Relaxed structures from a DFT study of Si(OEt)4 adsorbed on bare bixbyite In2O3(111)

They can include metastable forms and reference structures, such as a clean host or a free molecule. Learned potentials proposed many of the starting structures, and made any amorphous part.

A slab (C8H20In48O76Si), relaxed in r2SCAN+rVV10 with the first 40 atoms held:
153
Lattice="14.3236 0 0 -7.1618 12.4046 0 0 0 32" pbc="T T F"
O -0.072 6.263 5
O 1.769 9.211 5
O -1.705 9.331 5
O 3.417 6.011 5.369
O -3.668 6.436 5.37
O 0.243 12.359 5.369
O 10.505 0.03 5.508
O 8.788 2.981 5.468
O 1.933 3.287 5.507
O 5.347 3.3 5.468
O 7.343 6.12 5.468
O 9.039 9.083 5.508
In -0.003 8.268 5.784
In 6.966 1.944 5.857
In 9.152 5.06 5.857
In 5.36 5.396 5.857
In -1.804 5.543 5.966
In 3.259 8.071 5.965
In -1.462 11.191 5.966
In 10.611 2.016 6.104
In 3.6 2.203 6.105
In 1.517 5.307 6.093
In 7.268 8.181 6.105
In -3.327 8.433 6.094
In 1.802 11.065 6.093
In 0.326 2.225 6.333
In -5.4 11.005 6.333
In 5.066 11.575 6.333
O 1.904 0.682 6.372
O 12.775 1.308 6.37
O 6.798 10.41 6.373
O 5.116 0.781 6.595
O 11.085 4.04 6.595
O 5.277 7.579 6.595
O -0.346 4.232 6.854
O 3.665 9.989 6.854
O -3.326 10.585 6.854
O 1.596 7.308 7.069
O -1.633 7.364 7.07
O 0.03 10.133 7.069
O 7.212 2.195 7.977
O 5.451 5.041 7.967
O 8.803 5.136 7.962
O 10.507 1.819 8.241
O 3.49 2.389 8.243
O 7.485 8.206 8.23
O -3.917 8.288 8.348
O 1.937 4.862 8.375
O 1.971 11.65 8.38
O 0.311 1.993 8.461
O -5.606 11.137 8.461
O 5.274 11.68 8.464
In 2.048 0.824 8.813
In 5.359 1.289 8.788
In 12.582 1.361 8.823
In 10.523 3.983 8.759
In 5.599 7.124 8.751
In 6.843 10.218 8.826
In 0.001 4.135 8.968
In 7.154 4.129 9
In -3.594 10.329 8.958
In 3.574 10.34 8.972
In 1.74 6.906 9.112
In -2.048 7.441 9.108
In 0.301 10.458 9.12
In 8.715 1.146 9.231
In 3.799 4.276 9.214
In 8.97 6.977 9.175
O -0.309 6.281 9.483
O 1.879 8.991 9.474
O -1.577 9.528 9.467
O -1.932 3.402 9.575
O 5.172 9.027 9.581
O -3.255 12.369 9.557
O 10.854 5.885 9.697
O 3.798 6.458 9.712
O 6.844 0.068 9.772
O 8.861 3.224 10.032
O 7.103 6.079 9.973
O 5.525 3.114 10.058
O 1.601 0.886 10.851
O 12.742 0.949 10.863
O 7.11 10.541 10.874
O 0.35 4.034 11.086
O -3.872 10.076 11.059
O 3.482 10.695 11.094
O 9.198 7.511 11.32
O 9.062 0.741 11.386
O 3.223 4.245 11.378
In -0.322 6.042 11.614
O 1.547 6.962 11.587
O -1.912 7.582 11.572
In 2.098 9.094 11.605
In -1.805 9.655 11.594
O 0.351 10.216 11.556
In -1.486 2.963 11.838
In 10.736 6.096 11.821
In 3.707 6.281 11.838
In -3.851 12.224 11.819
In 5.352 9.614 11.857
In -0.045 12.37 11.92
In 11.078 0.205 11.976
In 1.794 2.705 11.962
In 8.607 9.486 11.97
In 9.068 2.904 12.138
In 7.364 6.35 12.066
In 5.096 3.257 12.166
In 7.16 12.4 12.155
O -1.928 4.988 12.44
O 9.006 5.021 12.445
O 5.53 5.359 12.448
O -1.919 11.553 12.402
O 3.625 1.799 12.532
O 3.808 8.26 12.465
O 6.932 2.101 12.602
O 10.998 2.256 12.598
O 6.914 8.327 12.596
O -5.466 11.337 12.943
O 0.079 1.998 12.954
O 5.387 11.463 12.958
H 0.527 10.045 14.006
O 7.411 0.306 14.097
O 8.541 2.799 14.311
O 5.673 3.029 14.344
H 3.316 4.354 14.3
Si 7.065 2.008 14.369
H 2.121 11.934 14.475
H 10.386 3.354 14.938
C 1.114 11.911 14.917
C 0.606 10.489 15.003
H 8.827 5.314 15.122
H 5.549 4.879 15.213
H 3.203 2.905 15.308
C 3.625 3.91 15.254
C 9.391 3.262 15.379
C 5.133 3.878 15.363
H -0.384 10.455 15.459
H 1.29 9.884 15.6
C 8.893 4.578 15.926
H 1.183 12.371 15.903
O 7.014 1.817 16.043
H 3.201 4.521 16.053
H 9.415 2.494 16.154
H 5.008 1.355 16.326
H 5.452 3.514 16.339
H 7.91 4.457 16.384
H -1.049 12.4 16.437
C 6.004 1.059 16.685
H 9.582 4.951 16.686
C 6.109 1.257 18.181
H 5.974 2.308 18.442
H 7.092 0.944 18.537
H 5.348 0.671 18.701

A slab (C8H20In48O76Si), relaxed in r2SCAN+rVV10 with the first 40 atoms held:
153
Lattice="14.3236 0 0 -7.1618 12.4046 0 0 0 32" pbc="T T F"
O -0.072 6.263 5
O 1.769 9.211 5
O -1.705 9.331 5
O 3.417 6.011 5.369
O -3.668 6.436 5.37
O 0.243 12.359 5.369
O 10.505 0.03 5.508
O 8.788 2.981 5.468
O 1.933 3.287 5.507
O 5.347 3.3 5.468
O 7.343 6.12 5.468
O 9.039 9.083 5.508
In -0.003 8.268 5.784
In 6.966 1.944 5.857
In 9.152 5.06 5.857
In 5.36 5.396 5.857
In -1.804 5.543 5.966
In 3.259 8.071 5.965
In -1.462 11.191 5.966
In 10.611 2.016 6.104
In 3.6 2.203 6.105
In 1.517 5.307 6.093
In 7.268 8.181 6.105
In -3.327 8.433 6.094
In 1.802 11.065 6.093
In 0.326 2.225 6.333
In -5.4 11.005 6.333
In 5.066 11.575 6.333
O 1.904 0.682 6.372
O 12.775 1.308 6.37
O 6.798 10.41 6.373
O 5.116 0.781 6.595
O 11.085 4.04 6.595
O 5.277 7.579 6.595
O -0.346 4.232 6.854
O 3.665 9.989 6.854
O -3.326 10.585 6.854
O 1.596 7.308 7.069
O -1.633 7.364 7.07
O 0.03 10.133 7.069
O 7.212 2.193 7.979
O 5.451 5.04 7.968
O 8.803 5.137 7.962
O 10.508 1.818 8.24
O 3.491 2.391 8.244
O 7.485 8.205 8.23
O -3.914 8.288 8.348
O 1.942 4.865 8.376
O 1.97 11.652 8.382
O 0.312 1.995 8.458
O -5.606 11.133 8.46
O 5.272 11.678 8.462
In 2.048 0.822 8.803
In 5.359 1.291 8.789
In 12.583 1.361 8.817
In 10.522 3.983 8.76
In 5.6 7.122 8.753
In 6.841 10.217 8.825
In 0.003 4.139 8.963
In 7.156 4.129 9.003
In -3.593 10.325 8.957
In 3.572 10.337 8.973
In 1.743 6.909 9.115
In -2.046 7.441 9.108
In 0.3 10.465 9.118
In 8.716 1.149 9.236
In 3.802 4.276 9.221
In 8.97 6.977 9.177
O -0.306 6.285 9.483
O 1.867 8.996 9.485
O -1.57 9.53 9.471
O -3.256 12.366 9.548
O -1.929 3.403 9.568
O 5.17 9.026 9.578
O 10.857 5.886 9.697
O 3.8 6.458 9.719
O 6.841 0.068 9.78
O 8.864 3.224 10.03
O 7.102 6.079 9.977
O 5.53 3.11 10.064
O 1.594 0.88 10.838
O 12.746 0.943 10.854
O 7.108 10.538 10.873
O 0.353 4.037 11.078
O -3.867 10.074 11.058
O 3.481 10.69 11.092
O 9.198 7.517 11.315
O 9.051 0.733 11.39
O 3.23 4.246 11.384
In -0.321 6.044 11.615
O 1.548 6.961 11.591
O -1.911 7.585 11.573
In 2.091 9.094 11.619
In -1.796 9.659 11.598
O 0.349 10.222 11.611
In -1.481 2.964 11.82
In 10.736 6.103 11.819
In 3.713 6.276 11.848
In -3.857 12.217 11.796
In 1.794 2.704 11.939
In 5.35 9.613 11.858
In -0.048 12.39 11.929
In 11.074 0.202 11.962
In 8.606 9.486 11.968
In 9.059 2.922 12.145
In 7.364 6.349 12.073
In 7.157 12.4 12.148
In 5.117 3.253 12.18
O -1.927 4.988 12.436
O 9.008 5.033 12.44
O -1.922 11.565 12.395
O 3.63 1.794 12.482
O 5.537 5.345 12.461
O 3.808 8.257 12.466
O 6.996 2.183 12.63
O 10.998 2.259 12.552
O 6.912 8.328 12.595
O 0.083 2.001 12.943
O -5.465 11.34 12.937
O 5.383 11.467 12.955
H 2.021 10.896 13.93
O 7.268 0.312 14.133
O 8.593 2.75 14.34
H 3.215 4.089 14.302
Si 7.07 1.983 14.422
O 5.558 2.8 14.399
H 10.806 4.308 14.552
H -0.37 10.832 14.738
H 10.41 1.919 14.815
H 3.849 1.758 14.852
C 1.759 11.169 14.96
C 0.319 11.625 15.041
C 4.425 2.587 15.265
C 9.697 2.612 15.267
C 3.592 3.846 15.303
H 2.442 11.957 15.282
C 10.361 3.95 15.482
H 1.928 10.292 15.587
H 4.174 4.699 15.657
H 9.645 4.691 15.842
H 2.727 3.707 15.953
H 0.061 11.957 16.045
O 7.066 1.791 16.103
H 9.319 2.178 16.191
H 11.16 3.845 16.219
H 4.774 2.313 16.258
H 6.288 3.628 16.693
C 7.026 2.879 17.01
H 7.992 3.397 17.03
H 5.724 1.866 18.402
C 6.696 2.363 18.394
H 7.448 1.639 18.716
H 6.674 3.182 19.115

A slab (C8H20In48O76Si), relaxed in r2SCAN+rVV10 with the first 40 atoms held:
153
Lattice="14.3236 0 0 -7.1618 12.4046 0 0 0 32" pbc="T T F"
O -0.072 6.263 5
O 1.769 9.211 5
O -1.705 9.331 5
O 3.417 6.011 5.369
O -3.668 6.436 5.37
O 0.243 12.359 5.369
O 10.505 0.03 5.508
O 8.788 2.981 5.468
O 1.933 3.287 5.507
O 5.347 3.3 5.468
O 7.343 6.12 5.468
O 9.039 9.083 5.508
In -0.003 8.268 5.784
In 6.966 1.944 5.857
In 9.152 5.06 5.857
In 5.36 5.396 5.857
In -1.804 5.543 5.966
In 3.259 8.071 5.965
In -1.462 11.191 5.966
In 10.611 2.016 6.104
In 3.6 2.203 6.105
In 1.517 5.307 6.093
In 7.268 8.181 6.105
In -3.327 8.433 6.094
In 1.802 11.065 6.093
In 0.326 2.225 6.333
In -5.4 11.005 6.333
In 5.066 11.575 6.333
O 1.904 0.682 6.372
O 12.775 1.308 6.37
O 6.798 10.41 6.373
O 5.116 0.781 6.595
O 11.085 4.04 6.595
O 5.277 7.579 6.595
O -0.346 4.232 6.854
O 3.665 9.989 6.854
O -3.326 10.585 6.854
O 1.596 7.308 7.069
O -1.633 7.364 7.07
O 0.03 10.133 7.069
O 7.229 2.201 7.968
O 5.469 5.055 7.962
O 8.814 5.149 7.978
O 10.502 1.829 8.244
O 3.47 2.38 8.23
O 7.491 8.191 8.241
O 1.938 4.871 8.348
O -3.918 8.285 8.382
O 1.973 11.654 8.376
O 0.318 1.983 8.46
O -5.592 11.132 8.462
O 5.273 11.679 8.458
In 2.05 0.817 8.825
In 5.351 1.289 8.753
In 12.582 1.363 8.803
In 10.521 3.996 8.789
In 5.608 7.121 8.761
In 6.849 10.218 8.815
In 0.012 4.13 8.956
In 7.165 4.133 9.004
In -3.581 10.33 8.973
In 3.571 10.337 8.963
In 1.737 6.912 9.108
In -2.055 7.432 9.119
In 0.303 10.46 9.116
In 8.714 1.155 9.221
In 3.792 4.28 9.177
In 8.966 6.973 9.236
O -1.924 3.402 9.548
O -0.31 6.28 9.471
O 1.868 8.997 9.483
O -1.567 9.524 9.485
O 5.175 9.034 9.567
O -3.244 12.369 9.579
O 6.826 0.062 9.719
O 3.794 6.459 9.698
O 10.84 5.89 9.779
O 5.504 3.112 9.977
O 7.096 6.065 10.031
O 8.861 3.234 10.064
O 12.76 0.941 10.838
O 1.639 0.888 10.873
O 7.13 10.569 10.853
O 0.368 4.018 11.057
O -3.841 10.075 11.092
O 3.485 10.692 11.078
O 3.212 4.208 11.316
O 9.027 0.675 11.384
O 9.16 7.472 11.391
In -0.308 6.019 11.597
O 1.546 6.957 11.574
O -1.868 7.596 11.609
In 2.084 9.104 11.614
In -1.763 9.668 11.619
O 0.355 10.265 11.591
In 7.027 0.078 11.848
In -1.494 2.956 11.796
In 3.668 6.247 11.821
In 5.331 9.641 11.819
In 11.08 0.202 11.94
In -3.547 6.168 11.928
In -3.843 12.231 11.859
In 1.802 2.711 11.969
In 8.607 9.49 11.96
In 0.002 -0.001 12.148
In 5.139 3.204 12.073
In 7.261 6.385 12.147
In 8.944 2.805 12.18
O -1.895 4.958 12.393
O 5.458 5.284 12.444
O 3.802 8.243 12.436
O 6.922 2.123 12.461
O 10.951 2.247 12.484
O 6.864 8.396 12.549
O -1.897 11.574 12.466
O 3.652 1.822 12.595
O 8.932 4.968 12.63
O 0.07 2.002 12.937
O 5.383 11.476 12.943
O -5.466 11.333 12.954
H -3.223 8.687 13.972
O 10.426 6.13 14.132
H 9.159 0.739 14.294
O 7.654 6.077 14.341
O 9.111 3.413 14.398
Si 9.073 5.131 14.422
H 5.225 7.268 14.545
H -2.005 6.602 14.717
H 7.511 8.073 14.809
H 10.862 2.446 14.859
C -3.026 6.821 15.042
C -3.317 8.304 14.996
C 9.174 1.185 15.296
C 9.853 2.534 15.266
C 7.245 7.117 15.263
H -4.329 8.519 15.342
C 5.753 7.058 15.477
H 8.142 1.266 15.641
H -2.616 8.859 15.622
H 5.447 6.077 15.846
H 9.719 0.503 15.95
H -3.178 6.415 16.04
O 9.244 5.223 16.102
H 7.805 6.998 16.188
H 5.46 7.815 16.207
H 9.912 2.969 16.261
H 8.026 3.645 16.697
C 8.317 4.655 17.011
H 7.391 5.243 17.03
H 9.84 4.022 18.402
C 8.931 4.625 18.394
H 9.193 5.636 18.713
H 8.229 4.206 19.117

A slab (C8H20In48O76Si), relaxed in r2SCAN+rVV10 with the first 40 atoms held:
153
Lattice="14.3236 0 0 -7.1618 12.4046 0 0 0 32" pbc="T T F"
O -0.072 6.263 5
O 1.769 9.211 5
O -1.705 9.331 5
O 3.417 6.011 5.369
O -3.668 6.436 5.37
O 0.243 12.359 5.369
O 10.505 0.03 5.508
O 8.788 2.981 5.468
O 1.933 3.287 5.507
O 5.347 3.3 5.468
O 7.343 6.12 5.468
O 9.039 9.083 5.508
In -0.003 8.268 5.784
In 6.966 1.944 5.857
In 9.152 5.06 5.857
In 5.36 5.396 5.857
In -1.804 5.543 5.966
In 3.259 8.071 5.965
In -1.462 11.191 5.966
In 10.611 2.016 6.104
In 3.6 2.203 6.105
In 1.517 5.307 6.093
In 7.268 8.181 6.105
In -3.327 8.433 6.094
In 1.802 11.065 6.093
In 0.326 2.225 6.333
In -5.4 11.005 6.333
In 5.066 11.575 6.333
O 1.904 0.682 6.372
O 12.775 1.308 6.37
O 6.798 10.41 6.373
O 5.116 0.781 6.595
O 11.085 4.04 6.595
O 5.277 7.579 6.595
O -0.346 4.232 6.854
O 3.665 9.989 6.854
O -3.326 10.585 6.854
O 1.596 7.308 7.069
O -1.633 7.364 7.07
O 0.03 10.133 7.069
O 7.221 2.206 7.951
O 5.461 5.043 7.95
O 8.797 5.147 7.951
O 10.521 1.812 8.233
O 3.468 2.382 8.233
O 7.488 8.205 8.233
O 1.931 4.863 8.367
O -3.917 8.298 8.367
O 1.98 11.643 8.37
O 0.309 1.99 8.471
O -5.595 11.137 8.472
O 5.277 11.678 8.472
In 5.343 1.293 8.744
In 10.527 3.98 8.745
In 5.608 7.125 8.744
In 2.042 0.822 8.825
In 12.585 1.357 8.826
In 6.85 10.221 8.825
In -0.004 4.144 8.979
In 7.159 4.132 8.968
In -3.573 10.332 8.98
In 3.57 10.328 8.981
In 1.735 6.91 9.126
In -2.047 7.447 9.127
In 0.307 10.448 9.128
In 8.714 1.144 9.178
In 3.794 4.282 9.176
In 8.971 6.973 9.175
O -0.318 6.264 9.475
O 1.892 8.997 9.481
O -1.581 9.547 9.481
O -1.935 3.391 9.583
O 5.187 9.033 9.583
O -3.26 12.381 9.583
O 6.825 0.084 9.685
O 10.833 5.866 9.685
O 3.823 6.447 9.687
O 5.514 3.111 9.985
O 8.867 3.215 9.986
O 7.098 6.067 9.984
O 1.619 0.903 10.882
O 12.724 0.952 10.883
O 7.131 10.546 10.881
O 0.336 4.047 11.113
O -3.83 10.088 11.115
O 3.484 10.671 11.118
O 9.037 0.692 11.348
O 3.242 4.224 11.337
O 9.195 7.481 11.332
O 1.58 6.948 11.472
O -1.934 7.559 11.469
O 0.348 10.288 11.484
In -0.333 6.067 11.634
In 2.073 9.077 11.646
In -1.753 9.657 11.646
In 7.032 0.104 11.801
In -1.532 2.957 11.836
In 10.715 6.048 11.803
In 3.726 6.256 11.806
In 5.361 9.597 11.835
In -3.839 12.25 11.837
In 11.058 0.187 11.973
In 1.793 2.73 11.97
In 8.624 9.483 11.969
In 8.959 2.867 12.082
In 5.16 3.21 12.08
In 7.357 6.326 12.079
In -0.001 0 12.171
O -1.962 4.96 12.432
O 3.841 8.225 12.437
O -1.889 11.624 12.431
O 6.971 2.154 12.489
O 8.972 4.965 12.488
O 5.536 5.287 12.489
O 3.647 1.844 12.602
O 10.898 2.237 12.603
O 6.931 8.319 12.601
O 0.061 2.013 12.964
O -5.453 11.341 12.965
O 5.391 11.453 12.961
H 1.847 4.99 13.579
H -3.866 8.189 13.567
H 1.453 11.054 13.684
O -0.086 6.774 13.982
O -1.402 9.114 14.028
O 1.246 9.042 14.057
H -0.531 4.818 14.359
H 3.679 10.123 14.405
H -2.961 10.382 14.378
C 1.542 10.383 14.546
C 1.595 5.134 14.635
C -3.637 8.34 14.628
Si -0.11 8.29 14.592
C 0.154 5.566 14.762
C -2.607 9.432 14.782
H 2.284 5.878 15.043
H -3.287 7.389 15.037
H -4.561 8.623 15.135
C 2.929 10.433 15.133
H 1.747 4.185 15.152
H 0.777 10.681 15.27
H 3.164 11.458 15.431
H -0.121 5.761 15.799
H -2.328 9.573 15.827
H 3.012 9.792 16.011
O -0.213 8.293 16.204
H 1.795 7.906 16.596
C 0.846 8.015 17.133
H 0.621 7.06 17.615
H 1.174 10.073 17.683
C 0.929 9.121 18.156
H -0.023 9.228 18.677
H 1.703 8.894 18.89

The free adsorbate (C8H20O4Si), relaxed in r2SCAN+rVV10:
33
C8H20O4Si
Si 0.026 -0.131 -0.572
C 0.884 -3.827 -1.638
C 1.186 -2.48 -1.026
O 0.046 -1.636 -1.18
H 0.65 -3.718 -2.697
H 0.029 -4.288 -1.143
H 1.744 -4.491 -1.537
H 2.05 -2.017 -1.518
H 1.428 -2.587 0.039
C 1.895 2.697 0.235
C 2.312 1.333 -0.27
O 1.291 0.749 -1.077
H 2.706 3.154 0.806
H 1.647 3.354 -0.599
H 1.024 2.611 0.888
H 3.199 1.411 -0.902
H 2.548 0.672 0.569
C -3.167 2.037 -1.381
C -1.779 1.813 -0.83
O -1.384 0.47 -1.103
H -3.18 1.863 -2.457
H -3.878 1.353 -0.915
H -3.491 3.061 -1.189
H -1.063 2.503 -1.291
H -1.761 1.992 0.253
C -0.47 -0.67 3.317
C -0.826 -0.846 1.861
O 0.12 -0.135 1.061
H -0.49 0.386 3.59
H -1.179 -1.205 3.95
H 0.531 -1.056 3.515
H -0.814 -1.907 1.584
H -1.834 -0.467 1.66
